Relaxed surfaces of RbHf4Sc2B10O2 (P-6m2)

Miller indices refer to the conventional cell with roughly a = 3.1 Å, c = 24.0 Å. A slab's termination, or an adsorbate's site, needn't be the most stable one. Unless it was free, the lattice is the bulk crystal's, which may come from another functional.

A (0001) slab (20 B, 8 Hf, 4 O, 2 Rb and 4 Sc atoms), relaxed in r2SCAN with the first 28 atoms held:
38
Lattice="3.1488 0 0 0 5.454 0 0 0 39.9207" pbc="T T F"
B 1.574 0.909 12.982
B 0 1.818 13.04
B 0 3.636 12.982
B 1.574 4.545 13.04
Hf 0 0 14.761
Hf 1.574 2.727 14.761
B 1.574 0.909 16.482
B 0 1.818 16.49
B 0 3.636 16.482
B 1.574 4.545 16.49
Hf 0 0 18.214
Hf 1.574 2.727 18.214
B 1.574 0.909 19.96
B 0 1.818 19.96
B 0 3.636 19.96
B 1.574 4.545 19.96
Hf 0 0 21.706
Hf 1.574 2.727 21.706
B 1.574 0.909 23.438
B 0 1.818 23.431
B 0 3.636 23.438
B 1.574 4.545 23.431
Hf 0 0 25.16
Hf 1.574 2.727 25.16
B 1.574 0.909 26.938
B 0 1.818 26.881
B 0 3.636 26.938
B 1.574 4.545 26.881
Rb 1.574 0.826 7.995
O 0 1.785 10.097
O 1.574 4.58 10.165
Sc 1.574 2.738 11.089
Sc 0 5.447 11.167
Sc 0 0.011 28.832
Sc 1.574 2.72 28.754
O 0 1.853 29.756
O 1.574 4.512 29.824
Rb 0 3.553 31.926

A (10-13) slab (40 B, 16 Hf, 8 O, 4 Rb and 8 Sc atoms), relaxed in r2SCAN with the first 40 atoms held:
76
Lattice="3.1488 0 0 1.5744 25.3756 0 0 0 29.8392" pbc="T T F"
B 1.574 15.894 12.344
B 1.574 5.14 12.523
O 3.149 8.184 12.599
Hf 3.149 3.164 12.81
B 1.574 23.031 12.854
B 1.574 1.234 13.113
B 3.149 15.547 13.186
Hf 3.149 21.085 13.152
Sc 1.574 13.549 13.466
B 1.574 19.16 13.456
B 3.149 0.948 13.976
Sc 3.149 6.552 13.964
O 3.149 12.209 13.97
Rb 1.574 9.904 14.145
B 1.574 4.5 14.225
B 3.149 18.86 14.314
Hf 3.149 24.391 14.278
Hf 1.574 16.937 14.62
B 1.574 22.445 14.575
B 3.149 15.015 14.925
B 3.149 4.261 15.104
O 1.574 7.305 15.181
Hf 1.574 2.285 15.391
B 3.149 22.152 15.436
B 3.149 0.355 15.694
Hf 1.574 20.206 15.733
B 1.574 14.668 15.767
Sc 3.149 12.67 16.047
B 3.149 18.281 16.038
Sc 1.574 5.672 16.545
B 1.574 0.069 16.557
O 1.574 11.33 16.551
Rb 3.149 9.025 16.726
B 3.149 3.621 16.807
B 1.574 17.981 16.896
Hf 1.574 23.512 16.859
Hf 3.149 16.058 17.201
B 3.149 21.566 17.157
B 1.574 14.135 17.507
B 1.574 3.382 17.685
B 1.574 2.876 8.271
B 3.149 2.7 8.74
Hf 1.574 0.672 9.145
B 1.574 24.259 9.519
B 3.149 23.877 10.214
Hf 1.574 4.04 10.287
B 3.149 2.09 10.517
Hf 1.574 21.948 10.585
B 3.149 20.15 10.948
B 1.574 1.814 11.382
Sc 1.574 7.355 11.56
B 1.574 19.723 11.644
B 3.149 5.369 11.657
Hf 1.574 25.264 11.738
Hf 3.149 17.751 12.047
B 3.149 23.306 11.986
O 3.149 6.413 17.753
Hf 3.149 1.41 17.896
B 1.574 21.184 17.917
B 3.149 13.816 18.331
Hf 3.149 19.347 18.288
Sc 1.574 11.789 18.617
B 1.574 17.422 18.716
O 3.149 10.502 19.168
B 1.574 2.725 19.445
Sc 3.149 5.024 19.378
Rb 1.574 8.224 19.375
B 3.149 16.986 19.404
Hf 1.574 15.174 19.762
B 3.149 2.63 19.878
B 3.149 13.301 20.188
O 1.574 5.823 20.376
B 1.574 12.894 20.734
Sc 3.149 10.879 21.226
O 1.574 9.666 21.721
Rb 3.149 7.318 22.35

A (10-12) slab (40 B, 16 Hf, 8 O, 4 Rb and 8 Sc atoms), relaxed in r2SCAN with the first 36 atoms held:
76
Lattice="3.1488 0 0 0 24.6321 0 0 0 29.3145" pbc="T T F"
B 1.574 5.798 12.272
Sc 1.574 14.26 12.329
B 1.574 23.223 12.5
B 0 19.63 12.617
Hf 0 3.863 12.765
O 0 12.98 12.971
Hf 1.574 17.75 13.122
B 1.574 1.975 13.269
Rb 1.574 10.706 13.387
B 0 23.022 13.387
Sc 0 7.353 13.557
B 0 15.87 13.627
Hf 1.574 21.118 13.886
B 1.574 5.34 14.033
B 0 1.781 14.157
B 0 19.235 14.391
B 1.574 15.613 14.501
O 1.574 8.23 14.689
Hf 1.574 24.523 14.66
B 0 5.195 14.932
Sc 0 13.656 14.989
B 0 22.619 15.159
B 1.574 19.027 15.276
Hf 1.574 3.259 15.424
O 1.574 12.377 15.63
Hf 0 17.146 15.781
B 0 1.372 15.928
Rb 0 10.102 16.046
B 1.574 22.418 16.046
Sc 1.574 6.749 16.217
B 1.574 15.267 16.286
Hf 0 20.514 16.546
B 0 4.736 16.692
B 1.574 1.178 16.816
B 1.574 18.631 17.05
B 0 15.01 17.16
B 1.574 3.099 8.278
Hf 1.574 22.231 8.672
B 0 2.969 8.777
B 0 20.525 9.156
Hf 1.574 1.047 9.388
B 0 23.784 9.841
B 1.574 20.191 9.883
Hf 1.574 4.457 10.155
Hf 0 18.317 10.484
B 0 2.558 10.601
B 1.574 23.578 10.717
Sc 1.574 7.844 11.013
B 1.574 16.547 11.045
Hf 0 21.724 11.272
B 0 5.899 11.383
B 1.574 2.372 11.487
B 1.574 19.814 11.727
B 0 16.232 11.82
O 0 8.792 11.866
Hf 0 0.47 12.009
O 0 7.619 17.337
Hf 0 23.95 17.256
B 1.574 4.615 17.576
Sc 1.574 13.053 17.642
B 0 18.316 17.843
B 1.574 22.045 17.893
Hf 0 2.663 18.002
O 0 11.829 18.327
Hf 1.574 16.55 18.409
B 0 21.924 18.395
Rb 1.574 9.589 18.769
B 0 14.724 19.045
Sc 0 6.403 19.095
B 1.574 4.127 19.405
B 1.574 14.381 19.633
B 0 4.073 19.851
O 1.574 7.3 20.004
Sc 0 12.424 20.333
O 1.574 11.269 20.948
Rb 0 8.996 21.815

A (10-11) slab (40 B, 16 Hf, 8 O, 4 Rb and 8 Sc atoms), relaxed in r2SCAN with the first 48 atoms held:
76
Lattice="3.1488 0 0 1.5744 24.175 0 0 0 31.7059" pbc="T T F"
B 1.574 6.421 12.35
Hf 1.574 21.825 12.269
B 3.149 16.581 12.588
Hf 3.149 1.12 12.663
B 3.149 20.009 12.978
Hf 3.149 4.551 13.052
B 3.149 23.457 13.369
Sc 3.149 8.107 13.456
B 1.574 16.421 13.485
B 1.574 2.731 13.761
B 1.574 19.899 13.88
B 1.574 6.159 14.15
Sc 3.149 14.53 14.185
B 1.574 23.355 14.272
O 1.574 9.104 14.484
Hf 3.149 18.086 14.589
B 3.149 2.635 14.665
O 1.574 13.328 14.964
Hf 3.149 21.517 14.979
B 3.149 6.113 15.059
B 1.574 16.273 15.298
Hf 1.574 0.812 15.372
Rb 3.149 11.113 15.627
B 1.574 19.701 15.687
Hf 1.574 4.244 15.762
B 1.574 23.15 16.079
Sc 1.574 7.8 16.166
B 3.149 16.114 16.195
B 3.149 2.423 16.47
B 3.149 19.591 16.59
B 3.149 5.851 16.859
Sc 1.574 14.222 16.895
B 3.149 23.047 16.982
O 3.149 8.796 17.194
Hf 1.574 17.778 17.299
B 1.574 2.328 17.374
O 3.149 13.021 17.673
Hf 1.574 21.21 17.688
B 1.574 5.806 17.769
B 3.149 15.965 18.008
Hf 3.149 0.504 18.082
Rb 1.574 10.806 18.337
B 3.149 19.394 18.397
Hf 3.149 3.936 18.472
Sc 3.149 7.492 18.875
B 1.574 15.806 18.904
B 1.574 19.284 19.299
B 1.574 5.544 19.569
B 3.149 23.942 8.269
B 1.574 3.413 8.675
B 1.574 23.877 8.765
B 3.149 3.363 9.176
Hf 3.149 21.996 9.601
Hf 1.574 1.428 9.943
B 1.574 20.354 10.35
Hf 1.574 5.007 10.42
B 1.574 23.721 10.636
B 3.149 3.092 11.035
B 3.149 20.126 11.116
B 3.149 6.441 11.526
B 3.149 23.629 11.54
B 1.574 2.978 11.937
Hf 1.574 18.323 11.906
Sc 3.149 13.851 19.618
O 1.574 8.434 20.002
Hf 3.149 17.531 19.974
B 3.149 5.577 20.256
O 1.574 12.75 20.417
B 1.574 15.771 20.805
B 3.149 15.535 21.356
Sc 1.574 7.089 21.573
Rb 3.149 10.451 21.702
Sc 1.574 13.668 22.361
O 3.149 7.683 22.741
O 3.149 12.769 23.055
Rb 1.574 7.733 24.942

A (10-10) slab (40 B, 16 Hf, 8 O, 4 Rb and 8 Sc atoms), relaxed in r2SCAN with the first 44 atoms held:
76
Lattice="3.1488 0 0 0 24.0207 0 0 0 30.4439" pbc="T T F"
Hf 0 1.746 12.495
Hf 0 5.2 12.495
Sc 0 8.779 12.495
Sc 0 15.242 12.495
Hf 0 18.821 12.495
Hf 0 22.275 12.495
B 1.574 0 13.404
B 1.574 3.47 13.404
B 1.574 6.921 13.404
O 1.574 9.884 13.404
O 1.574 14.136 13.404
B 1.574 17.1 13.404
B 1.574 20.55 13.404
B 0 0 14.313
B 0 3.478 14.313
B 0 6.978 14.313
Rb 0 12.01 14.313
B 0 17.043 14.313
B 0 20.543 14.313
Hf 1.574 1.746 15.222
Hf 1.574 5.2 15.222
Sc 1.574 8.779 15.222
Sc 1.574 15.242 15.222
Hf 1.574 18.821 15.222
Hf 1.574 22.275 15.222
B 0 0 16.131
B 0 3.47 16.131
B 0 6.921 16.131
O 0 9.884 16.131
O 0 14.136 16.131
B 0 17.1 16.131
B 0 20.55 16.131
B 1.574 0 17.04
B 1.574 3.478 17.04
B 1.574 6.978 17.04
Rb 1.574 12.01 17.04
B 1.574 17.043 17.04
B 1.574 20.543 17.04
Hf 0 1.746 17.949
Hf 0 5.2 17.949
Sc 0 8.779 17.949
Sc 0 15.242 17.949
Hf 0 18.821 17.949
Hf 0 22.275 17.949
B 1.574 0 8.268
B 1.574 3.613 8.279
B 1.574 20.408 8.279
B 0 0 8.788
B 0 3.617 8.783
B 0 20.404 8.783
Hf 1.574 1.797 9.765
Hf 1.574 5.384 9.838
Hf 1.574 18.636 9.838
Hf 1.574 22.224 9.765
B 0 0 10.659
B 0 3.539 10.661
B 0 20.481 10.661
B 0 6.925 10.775
B 0 17.095 10.775
B 1.574 0 11.565
B 1.574 3.527 11.569
B 1.574 7.008 11.596
B 1.574 17.013 11.596
B 1.574 20.493 11.569
B 1.574 6.847 18.944
O 1.574 9.854 18.886
O 1.574 14.167 18.886
B 1.574 17.173 18.944
B 0 7.051 19.591
B 0 16.97 19.591
Rb 0 12.01 19.883
Sc 1.574 8.865 20.716
Sc 1.574 15.156 20.716
O 0 9.849 21.552
O 0 14.172 21.552
Rb 1.574 12.01 22.963
